Relaxed structures from a DFT study of an O vacancy near the interface of amorphous HfO2 on amorphous In3GaZn2O8

They can include metastable forms and reference structures, such as a clean host or a free molecule. Learned potentials proposed many of the starting structures, and made any amorphous part.

A periodic cell (Ga10Hf40In30O159Zn20, charge +2), relaxed in HSE06:
259
Lattice="11 0 0 0 11 0 0 0 26.6804" pbc="T T T"
O 4.351 5.826 0.318
In 1.724 9.275 0.259
O 5.073 0.067 0.496
O 3.486 8.324 0.689
Ga 0.82 4.123 0.764
O 10.489 5.431 0.916
In 9.632 1.864 0.985
Zn 5.082 1.925 1.097
O 0.421 7.814 1.116
O 7.034 5.336 1.42
Zn 6.888 7.409 1.415
O 8.842 7.395 1.527
O 7.404 9.73 1.468
In 9.559 9.448 1.793
O 0.643 10.284 1.83
In 1.902 0.998 1.85
O 0.587 2.625 1.91
In 4.859 9.552 1.929
O 1.937 5.12 1.957
In 3.654 6.566 2.105
Zn 7.188 0.448 2.34
O 3.551 2.202 2.391
Zn 5.939 4.16 2.437
In 8.891 5.309 2.36
Ga 0.729 6.498 2.417
O 9.193 0.457 2.518
O 6.435 2.312 2.531
O 5.377 7.662 2.75
O 9.152 3.244 2.786
O 3.086 10.457 2.811
Zn 3.008 3.854 3.255
O 2.109 7.429 3.257
O 4.601 5.064 3.424
O 5.723 10.727 3.549
In 1.458 9.33 3.571
O 10.475 6.021 3.659
Zn 4.16 0.875 3.794
O 10.193 9.115 3.856
Zn 7.757 2.454 4
In 10.963 3.356 4.021
O 0.554 1.301 4.332
O 7.881 5.639 4.256
In 9.869 0.102 4.567
In 5.754 6.584 4.649
O 1.804 4.039 4.712
In 9.218 7.41 4.705
O 7.257 8.107 4.896
O 7.937 0.666 5.002
In 6.567 9.934 5.318
O 3.381 1.359 5.441
O 3.778 6.902 5.592
O 1.788 9.515 5.58
O 7.022 3.095 5.708
O 9.745 3.657 5.663
Ga 8.061 4.66 5.871
In 1.441 1.038 6.221
In 2.528 5.276 6.197
Ga 3.232 8.511 6.259
O 4.649 9.72 6.262
O 6.299 5.535 6.359
O 9.933 7.877 6.59
O 10.577 10.939 6.562
Ga 4.179 0.434 6.802
Zn 5.459 3.619 6.812
In 7.508 1.405 6.994
Zn 0.409 9.085 7.013
O 7.224 10.343 7.274
O 5.456 1.563 7.431
O 3.79 4.249 7.424
O 8.788 5.281 7.493
O 0.947 5.438 7.487
In 10.505 3.903 7.691
O 2.688 0.292 7.862
O 0.752 2.164 7.932
O 2.379 8.187 7.851
Ga 9.189 6.989 7.973
O 8.958 2.267 8.125
Zn 6.378 6.04 8.188
In 10.214 0.564 8.555
O 6.294 4.099 8.812
O 7.563 7.5 8.784
Zn 1.504 6.669 8.919
O 0.312 9.732 8.942
In 6.828 9.527 9.109
In 2.529 9.76 9.341
Zn 5.261 1.159 9.405
Zn 2.066 1.873 9.351
O 10.433 7.034 9.403
In 4.282 4.407 9.459
O 8.793 10.04 9.732
O 7.099 1.275 9.827
In 7.917 3.317 9.822
O 9.949 4.183 9.832
O 5.208 6.452 9.838
O 4.749 10.219 9.76
O 3.91 2.401 9.884
O 2.645 5.497 10.144
Ga 10.151 8.829 10.173
O 10.272 1.121 10.538
O 2.009 8.04 10.487
O 2.29 0.323 10.724
Ga 9.738 5.83 10.833
In 6.931 6.966 11.048
O 1.546 2.802 11.191
In 3.72 7.072 11.219
O 6.484 8.977 11.175
In 8.354 0.539 11.281
O 7.95 5.189 11.251
O 9.045 7.597 11.369
In 10.517 2.941 11.62
Zn 0.671 0.296 11.726
Ga 5.037 9.999 11.736
In 3.534 1.821 11.903
O 8.443 2.642 11.863
O 10.818 9.499 11.859
In 1.994 4.642 11.963
O 4.007 3.945 12.152
O 10.86 5.175 12.183
O 5.378 0.771 12.348
O 3.405 9.13 12.444
In 1.404 8.29 12.515
O 5.345 6.625 12.583
Zn 8.082 4.18 13.026
O 2.295 6.451 12.959
O 8.185 10.623 13.11
O 10.883 1.384 13.162
In 9.184 8.696 13.151
Ga 4.941 4.962 13.307
O 2.707 0.956 13.603
O 5.461 9.707 13.751
O 6.396 3.995 13.909
O 10.925 7.629 13.882
O 1.322 3.858 14.001
O 7.76 7.627 14.137
Zn 5.83 7.826 14.095
Zn 3.48 10.216 14.137
Hf 6.408 0.346 14.28
Hf 0.305 5.668 14.335
O 9.416 4.573 14.389
Hf 1.258 1.963 14.626
Zn 9.827 0.548 14.688
O 4.402 5.188 15.038
O 0.465 10.617 15.305
O 5.226 1.827 15.379
O 8.082 0.47 15.461
Zn 8.356 6.621 15.594
O 10.53 2.238 15.69
Hf 5.823 3.815 15.849
O 4.833 7.764 15.76
O 1.791 5.901 15.939
O 10.203 5.999 16.122
O 3.083 10.339 16.052
O 5.814 10.569 16.147
O 2.495 2.1 16.281
Hf 9.483 3.801 16.312
O 7.623 2.887 16.388
O 6.894 5.472 16.409
Hf 3.722 6.261 16.648
Hf 1.267 9.689 16.833
Hf 4.229 0.81 16.885
O 7.622 7.87 17.167
Hf 5.791 8.841 17.193
O 4.233 4.159 17.296
Hf 7.856 1.037 17.352
O 10.734 8.307 17.447
O 0.276 4.13 17.529
O 2.392 7.897 17.45
Hf 0.63 6.425 17.615
O 9.501 10.755 17.723
Hf 2.205 3.387 17.793
O 8.853 4.737 18.057
O 5.962 1.398 18.203
O 4.912 7.29 18.247
O 9.338 2.161 18.256
Hf 7.331 5.926 18.345
Hf 9.008 8.893 18.43
O 4.468 10.033 18.425
O 7.196 10.053 18.531
O 1.348 10.791 18.466
O 3.51 1.964 18.61
O 2.248 5.369 18.635
O 1.037 2.247 19.138
O 6.09 4.77 19.209
Hf 10.539 0.672 19.252
Hf 10.189 3.761 19.414
Hf 5.284 3.021 19.509
O 10.757 5.93 19.493
O 8.407 7.238 19.549
Hf 3.499 8.295 19.452
O 1.494 7.872 19.894
O 10.039 9.614 20.032
Hf 5.923 10.764 20.039
Hf 2.531 0.854 20.121
O 6.862 2.454 20.522
O 8.7 4.575 20.585
O 4.549 1.135 20.714
O 9.886 2.065 20.693
Hf 1.573 5.893 20.652
O 3.635 6.675 20.665
O 5.058 9.112 20.829
O 2.727 9.885 20.779
O 0.668 0.316 21.014
O 4.342 3.781 21.14
O 0.512 4.104 21.055
Hf 9.357 6.367 21.179
Hf 0.714 9.218 21.278
O 7.317 10.663 21.394
O 2.336 2.05 21.75
O 0.138 7.03 21.92
Hf 7.574 3.56 21.989
Hf 0.336 2.247 22.12
O 8.118 7.651 22.123
Hf 4.42 5.588 22.248
O 6.443 5.265 22.357
O 2.294 5.709 22.536
Hf 3.932 9.224 22.613
Hf 4.201 2.245 22.689
Hf 8.235 9.571 22.689
O 2.007 8.642 22.842
O 10.253 9.466 22.825
O 8.871 5.337 23.011
O 4.231 0.125 23.108
O 6.247 2.446 23.229
O 4.851 7.449 23.235
O 8.956 2.663 23.268
O 4.077 4.131 23.637
O 0.606 0.757 23.723
O 0.463 3.344 23.838
Hf 7.286 6.628 23.792
Hf 1.367 6.932 23.834
O 8.64 10.966 24.241
O 7.294 8.691 24.263
O 3.247 1.917 24.572
Hf 9.734 4.29 24.586
Hf 7.571 1.756 24.661
Hf 10.527 10.323 24.724
O 3.807 9.268 24.818
O 6.161 0.265 24.913
O 10.967 5.971 24.919
O 5.784 5.872 24.991
O 2.844 6.368 25.026
O 0.603 8.571 25.239
Hf 4.152 0.189 25.258
Hf 1.18 1.975 25.265
O 8.474 6.256 25.418
O 8.034 3.568 25.455
Hf 3.846 4.391 25.614
Hf 4.517 7.45 25.592
Hf 7.295 9.964 26.08
O 10.862 0.649 26.201
O 10.588 3.173 26.208
O 9.302 9.212 26.215
O 2.163 3.567 26.297
Zn 6.75 4.718 26.301
O 5.27 3.244 26.403
Hf 10.037 7.168 26.376
O 2.387 0.334 26.463
O 7.975 1.02 26.61
O 6.064 8.354 26.556

A periodic cell (Ga10Hf40In30O159Zn20, charge +1, net moment 1 μB), relaxed in HSE06:
259
Lattice="11 0 0 0 11 0 0 0 26.6804" pbc="T T T"
O 4.355 5.79 0.325
In 1.733 9.261 0.289
O 5.057 0.045 0.562
O 3.494 8.297 0.731
Ga 0.833 4.09 0.769
O 10.522 5.413 0.926
In 9.645 1.836 0.963
Zn 5.062 1.911 1.118
O 0.426 7.794 1.133
O 7.03 5.327 1.43
Zn 6.92 7.425 1.433
O 7.452 9.671 1.468
O 8.875 7.37 1.58
In 9.634 9.41 1.807
O 0.6 2.61 1.926
O 0.72 10.213 1.937
In 1.892 0.955 1.985
O 1.95 5.068 1.992
In 4.849 9.53 1.982
In 3.675 6.53 2.108
Zn 7.224 0.42 2.271
In 8.901 5.288 2.339
O 3.557 2.172 2.437
Ga 0.748 6.471 2.415
O 9.248 0.422 2.491
O 6.439 2.291 2.524
Zn 5.956 4.146 2.46
O 9.169 3.227 2.768
O 5.389 7.637 2.77
O 3.124 10.42 2.968
Zn 3.027 3.828 3.3
O 2.14 7.357 3.284
O 4.611 5.047 3.455
O 5.796 10.713 3.554
O 10.511 5.958 3.666
In 1.562 9.244 3.746
Zn 4.256 0.878 3.825
O 10.281 9.106 3.906
Zn 7.783 2.422 3.958
In 10.994 3.403 3.99
O 7.904 5.643 4.228
O 0.668 1.319 4.296
In 9.967 0.132 4.528
In 5.771 6.585 4.664
In 9.242 7.394 4.668
O 1.853 3.954 4.807
O 7.28 8.095 4.896
O 8.033 0.675 4.951
In 6.649 9.943 5.327
O 3.493 1.381 5.468
O 9.798 3.683 5.646
O 7.074 3.085 5.661
O 3.856 6.885 5.743
Ga 8.086 4.653 5.827
O 1.871 9.182 5.806
In 1.538 1.288 6.228
In 2.607 5.248 6.245
O 6.31 5.477 6.328
O 4.741 9.728 6.322
O 10.707 0.063 6.534
O 9.893 7.95 6.546
Ga 3.405 8.449 6.573
Zn 5.501 3.581 6.836
Ga 4.261 0.441 6.857
In 7.634 1.434 6.941
Zn 0.31 9.19 6.968
O 7.445 10.373 7.21
O 5.578 1.571 7.398
O 8.786 5.343 7.428
O 3.827 4.21 7.499
O 0.99 5.534 7.461
In 10.53 3.992 7.667
O 2.724 0.374 7.835
O 0.848 2.32 7.923
Ga 9.108 7.087 7.918
O 9.075 2.297 8.085
Zn 6.482 5.992 8.145
O 2.995 8.125 8.395
In 10.316 0.563 8.567
O 7.518 7.58 8.726
O 6.376 4.021 8.789
O 0.534 9.735 8.876
Zn 1.306 6.618 9.024
In 7.047 9.686 9.098
O 10.33 7.025 9.291
Zn 5.439 1.307 9.406
Zn 2.097 2.067 9.389
In 2.643 9.988 9.424
In 4.372 4.411 9.533
O 4.957 10.393 9.565
O 9.076 10.022 9.719
O 7.298 1.171 9.761
In 8.034 3.306 9.771
O 10.022 4.251 9.794
O 5.35 6.343 9.759
O 4.005 2.433 9.901
O 2.692 5.608 10.155
Ga 10.509 8.772 10.266
In 3.719 7.389 10.384
O 10.445 1.212 10.503
O 2.301 0.519 10.742
O 1.271 7.836 10.728
Ga 9.755 5.906 10.802
In 6.975 7.049 11.057
O 6.596 9.073 11.117
O 1.653 3.031 11.158
O 7.981 5.244 11.189
In 8.572 0.542 11.279
O 9.121 7.643 11.375
O 3.511 9.099 11.43
Ga 5.111 10.101 11.546
In 10.63 3.043 11.589
Zn 0.75 0.368 11.845
O 8.54 2.679 11.765
In 3.562 1.936 11.937
In 2.069 4.868 12.045
O 10.805 9.667 12.009
O 4.034 4.067 12.105
O 5.395 0.852 12.249
O 10.902 5.265 12.15
O 5.388 6.723 12.536
In 1.474 8.432 12.725
Zn 8.085 4.177 12.921
O 10.784 1.476 13.146
In 9.194 8.765 13.141
O 8.098 10.673 13.066
Ga 5.069 5.058 13.207
O 2.582 1.018 13.547
O 2.321 6.553 13.493
O 5.104 9.793 13.611
O 6.423 4.01 13.8
O 1.234 3.885 13.866
O 10.827 7.587 13.914
Zn 5.806 7.997 13.97
O 7.708 7.799 14.139
Hf 6.309 0.335 14.217
Hf 0.073 5.622 14.328
Zn 3.25 10.326 14.268
O 9.299 4.586 14.373
Hf 1.139 2.044 14.63
Zn 9.725 0.643 14.687
O 4.344 5.135 14.972
O 5.2 1.856 15.122
Hf 3.12 6.668 15.349
O 0.384 10.747 15.313
O 8 0.408 15.443
Zn 8.273 6.742 15.585
O 4.751 7.889 15.647
O 10.412 2.353 15.671
Hf 5.839 3.809 15.781
O 1.536 5.544 15.926
O 5.699 10.646 16.106
O 2.399 2.254 16.222
O 10.044 5.996 16.182
O 2.981 10.569 16.202
O 6.939 5.431 16.347
O 7.529 2.804 16.39
Hf 9.293 3.871 16.382
Hf 4.236 1.113 16.817
O 2.104 7.842 16.805
Hf 1.164 9.74 16.809
O 7.572 7.915 17.103
Hf 5.727 8.883 17.163
O 4.585 3.356 17.3
Hf 7.798 0.941 17.352
O 10.659 8.277 17.486
O 0.09 4.088 17.59
Hf 0.579 6.401 17.586
O 9.482 10.699 17.723
Hf 1.994 3.322 17.859
O 8.664 4.698 18.159
O 5.899 1.262 18.266
O 9.214 2.088 18.307
Hf 7.096 5.994 18.322
O 5.227 7.383 18.434
Hf 8.95 8.83 18.43
O 4.468 9.909 18.525
O 7.172 10.051 18.491
O 1.239 10.707 18.554
O 3.318 1.87 18.661
O 2.163 5.178 18.695
O 0.87 2.184 19.146
O 5.973 4.758 19.245
Hf 10.444 0.606 19.305
Hf 5.192 2.977 19.418
Hf 10.056 3.711 19.436
O 10.71 5.929 19.486
O 8.308 7.179 19.523
Hf 3.756 8.213 19.608
O 1.639 7.797 19.749
Hf 5.903 10.776 20.02
Hf 2.465 0.735 20.139
O 9.989 9.505 20.064
O 6.796 2.373 20.467
Hf 1.562 5.821 20.612
O 4.487 1.063 20.727
O 8.673 4.538 20.691
O 3.686 6.523 20.687
O 9.801 2.007 20.75
O 2.73 9.804 20.84
O 0.455 4.059 21.05
O 5.084 9.072 20.962
O 0.609 0.238 21.053
Hf 9.324 6.357 21.147
O 4.348 3.702 21.169
Hf 0.724 9.11 21.214
O 7.336 10.634 21.353
O 2.289 1.991 21.748
O 0.147 7.033 21.843
Hf 7.485 3.452 21.942
Hf 0.302 2.211 22.117
O 8.072 7.63 22.099
Hf 4.425 5.5 22.281
O 6.449 5.201 22.394
O 2.266 5.649 22.526
Hf 4.155 2.179 22.678
Hf 3.898 9.199 22.692
Hf 8.243 9.542 22.658
O 10.255 9.414 22.825
O 1.977 8.587 22.859
O 8.921 5.405 23.063
O 4.217 0.093 23.162
O 6.206 2.362 23.243
O 8.894 2.655 23.271
O 4.803 7.41 23.289
O 0.6 0.718 23.746
O 4.044 4.058 23.658
O 0.429 3.291 23.847
Hf 7.311 6.595 23.8
Hf 1.371 6.87 23.823
O 8.634 10.936 24.247
O 7.324 8.659 24.261
O 3.217 1.864 24.602
Hf 9.714 4.254 24.568
Hf 7.548 1.722 24.677
Hf 10.531 10.269 24.709
O 10.964 5.934 24.924
O 3.774 9.245 24.877
O 6.152 0.215 24.962
O 5.784 5.83 24.993
O 2.836 6.323 25.038
Hf 4.144 0.167 25.313
Hf 1.172 1.926 25.287
O 0.613 8.529 25.263
O 8.037 3.524 25.488
O 8.459 6.237 25.477
Hf 3.847 4.348 25.623
Hf 4.517 7.409 25.597
Hf 7.323 9.907 26.075
O 10.864 0.586 26.22
O 10.592 3.143 26.222
O 9.321 9.166 26.223
O 2.161 3.541 26.299
Zn 6.759 4.704 26.31
O 5.274 3.201 26.406
Hf 10.06 7.135 26.369
O 2.391 0.317 26.541
O 7.967 0.978 26.635
O 6.071 8.319 26.55

A periodic cell (Ga10Hf40In30O159Zn20, charge +1, net moment 1 μB), relaxed in HSE06:
259
Lattice="11 0 0 0 11 0 0 0 26.6804" pbc="T T T"
O 4.353 5.809 0.315
In 1.724 9.271 0.284
O 5.078 0.033 0.513
O 3.491 8.315 0.699
Ga 0.831 4.104 0.761
O 10.499 5.412 0.901
In 9.633 1.849 0.97
Zn 5.081 1.895 1.109
O 0.417 7.797 1.111
O 7.039 5.326 1.419
Zn 6.901 7.41 1.431
O 8.856 7.378 1.546
O 7.43 9.704 1.481
In 9.607 9.417 1.801
O 0.608 2.614 1.916
O 0.696 10.229 1.902
In 1.894 0.962 1.958
O 1.943 5.095 1.961
In 4.852 9.54 1.964
In 3.665 6.545 2.098
In 8.903 5.288 2.346
Zn 7.219 0.415 2.371
O 3.569 2.161 2.437
Zn 5.954 4.143 2.441
Ga 0.74 6.485 2.41
O 9.241 0.429 2.486
O 6.459 2.295 2.505
O 9.18 3.225 2.76
O 5.376 7.645 2.754
O 3.106 10.422 2.916
Zn 3.028 3.836 3.26
O 2.128 7.392 3.252
O 4.611 5.05 3.423
O 10.491 5.996 3.649
O 5.747 10.71 3.568
In 1.522 9.273 3.706
Zn 4.193 0.856 3.862
O 10.242 9.103 3.885
Zn 7.784 2.456 3.965
In 0.002 3.345 4.008
O 7.894 5.624 4.231
O 0.659 1.271 4.306
In 9.927 0.122 4.528
O 1.843 3.998 4.737
In 5.742 6.577 4.662
In 9.214 7.391 4.674
O 7.985 0.67 4.92
O 7.253 8.091 4.862
In 6.603 9.924 5.335
O 3.438 1.289 5.525
O 9.78 3.641 5.635
O 7.05 3.083 5.664
O 3.799 6.88 5.668
Ga 8.077 4.644 5.841
O 1.822 9.281 5.752
In 2.568 5.24 6.227
In 1.498 1.091 6.271
O 6.301 5.49 6.331
O 4.714 9.678 6.332
O 10.617 0.007 6.527
Ga 3.325 8.438 6.517
O 9.88 7.881 6.558
Zn 5.489 3.564 6.836
Ga 4.228 0.371 6.927
In 7.602 1.415 6.927
Zn 0.276 9.146 6.962
O 7.428 10.35 7.201
O 5.548 1.54 7.392
O 8.791 5.274 7.446
O 3.81 4.199 7.457
O 0.975 5.461 7.481
In 10.527 3.917 7.684
O 2.706 0.244 7.926
O 0.813 2.207 7.933
Ga 9.14 6.997 7.949
O 9.036 2.264 8.081
Zn 6.397 5.992 8.156
O 2.81 8.054 8.249
In 10.241 0.532 8.577
O 7.528 7.508 8.737
O 6.329 4.021 8.787
O 0.419 9.723 8.849
Zn 1.414 6.681 8.962
In 7.013 9.599 9.073
O 10.37 6.964 9.321
Zn 5.42 1.287 9.401
Zn 2.097 1.875 9.365
In 4.308 4.395 9.489
In 2.538 9.735 9.514
O 5.043 10.364 9.574
O 8.99 9.996 9.735
O 7.267 1.24 9.809
In 7.98 3.295 9.809
O 9.977 4.178 9.81
O 5.274 6.351 9.781
O 3.962 2.4 9.889
O 2.652 5.572 10.181
Ga 10.45 8.743 10.253
O 10.373 1.156 10.531
O 1.333 8.01 10.659
O 2.283 0.387 10.753
Ga 9.747 5.823 10.822
In 6.964 6.987 11.008
In 3.741 7.146 10.951
O 1.604 2.885 11.197
O 7.938 5.181 11.213
O 6.65 9.011 11.16
In 8.498 0.503 11.299
O 9.109 7.56 11.365
O 3.583 9.078 11.445
Ga 5.167 10.06 11.527
In 10.567 2.967 11.623
Zn 0.699 0.296 11.817
In 3.531 1.859 11.915
O 8.492 2.636 11.855
In 1.997 4.72 12.03
O 10.691 9.625 12.004
O 4.001 3.985 12.138
O 10.821 5.126 12.196
O 5.393 0.812 12.295
O 5.265 6.667 12.501
In 1.365 8.379 12.753
Zn 8.073 4.161 12.987
In 9.08 8.7 13.119
O 8.042 10.637 13.109
O 10.815 1.405 13.181
O 2.067 6.431 13.201
Ga 4.951 5.018 13.27
O 2.634 0.969 13.582
O 5.121 9.719 13.614
O 6.375 4.01 13.875
O 1.246 3.834 14.037
O 10.731 7.622 13.963
Zn 5.691 7.887 14.016
O 7.618 7.699 14.136
Zn 3.223 10.185 14.122
Hf 6.283 0.29 14.218
Hf 0.304 5.71 14.345
O 9.275 4.699 14.422
Zn 9.72 0.585 14.689
Hf 1.176 1.946 14.663
O 4.387 5.193 15.006
O 5.193 1.812 15.344
Zn 8.329 6.526 15.423
O 0.403 10.742 15.372
O 7.97 0.458 15.457
O 10.42 2.281 15.681
O 4.79 7.753 15.739
Hf 5.796 3.804 15.807
O 1.778 5.855 16.003
O 2.998 10.36 16.092
O 5.689 10.497 16.057
O 10.192 5.987 16.176
O 2.462 2.102 16.284
Hf 9.427 3.859 16.321
O 7.583 2.895 16.402
O 6.886 5.455 16.38
Hf 3.705 6.25 16.626
Hf 1.197 9.709 16.836
Hf 4.188 0.803 16.859
O 7.584 7.862 17.168
Hf 5.761 8.822 17.165
Hf 7.837 1.046 17.344
O 4.215 4.156 17.275
O 2.369 7.888 17.472
O 10.707 8.3 17.461
O 0.239 4.108 17.556
Hf 0.61 6.419 17.642
O 9.488 10.742 17.717
Hf 2.174 3.387 17.799
O 8.81 4.719 18.098
O 5.932 1.385 18.175
O 4.893 7.269 18.23
O 9.304 2.139 18.293
Hf 7.295 5.936 18.308
Hf 8.969 8.879 18.411
O 4.449 10.013 18.421
O 7.168 10.067 18.494
O 1.312 10.768 18.493
O 3.485 1.961 18.608
O 2.219 5.331 18.687
O 1.012 2.224 19.149
O 6.07 4.771 19.203
Hf 10.502 0.649 19.27
Hf 10.169 3.735 19.426
Hf 3.467 8.275 19.428
Hf 5.268 3.018 19.488
O 10.731 5.907 19.517
O 8.386 7.221 19.541
O 1.463 7.845 19.897
O 10.003 9.598 20.037
Hf 5.898 10.744 20.018
Hf 2.509 0.836 20.111
O 6.839 2.445 20.513
O 8.7 4.547 20.622
O 4.532 1.115 20.705
O 9.867 2.04 20.72
Hf 1.552 5.867 20.665
O 3.618 6.671 20.672
O 5.045 9.096 20.821
O 2.709 9.861 20.768
O 0.651 0.294 21.028
O 4.333 3.762 21.134
O 0.501 4.075 21.073
Hf 9.336 6.354 21.174
Hf 0.692 9.198 21.271
O 7.297 10.639 21.379
O 2.327 2.023 21.753
O 0.117 7.01 21.936
Hf 7.555 3.537 21.988
Hf 0.33 2.226 22.127
O 8.096 7.639 22.122
Hf 4.41 5.569 22.238
O 6.432 5.246 22.358
O 2.288 5.691 22.547
Hf 3.923 9.202 22.597
Hf 4.192 2.217 22.681
Hf 8.22 9.559 22.681
O 1.994 8.627 22.837
O 10.239 9.446 22.829
O 8.858 5.332 23.033
O 4.227 0.099 23.109
O 6.235 2.418 23.234
O 4.845 7.432 23.235
O 8.941 2.65 23.276
O 4.07 4.106 23.631
O 0.607 0.731 23.741
Hf 7.278 6.616 23.794
Hf 1.362 6.921 23.836
O 0.457 3.312 23.851
O 8.634 10.954 24.238
O 7.289 8.682 24.264
O 3.242 1.885 24.573
Hf 9.733 4.263 24.581
Hf 7.562 1.738 24.667
Hf 10.519 10.297 24.726
O 3.796 9.247 24.821
O 6.153 0.246 24.927
O 10.957 5.954 24.911
O 5.774 5.848 24.989
O 2.84 6.356 25.032
O 0.605 8.554 25.247
Hf 4.147 0.162 25.269
Hf 1.188 1.939 25.286
O 8.456 6.254 25.435
O 8.039 3.546 25.471
Hf 3.853 4.375 25.606
Hf 4.515 7.438 25.594
Hf 7.295 9.945 26.095
O 10.871 0.605 26.22
O 10.593 3.143 26.214
O 9.3 9.19 26.217
O 2.165 3.559 26.284
Zn 6.751 4.706 26.303
O 5.263 3.222 26.411
Hf 10.036 7.149 26.368
O 2.399 0.327 26.506
O 7.976 0.997 26.607
O 6.069 8.33 26.559
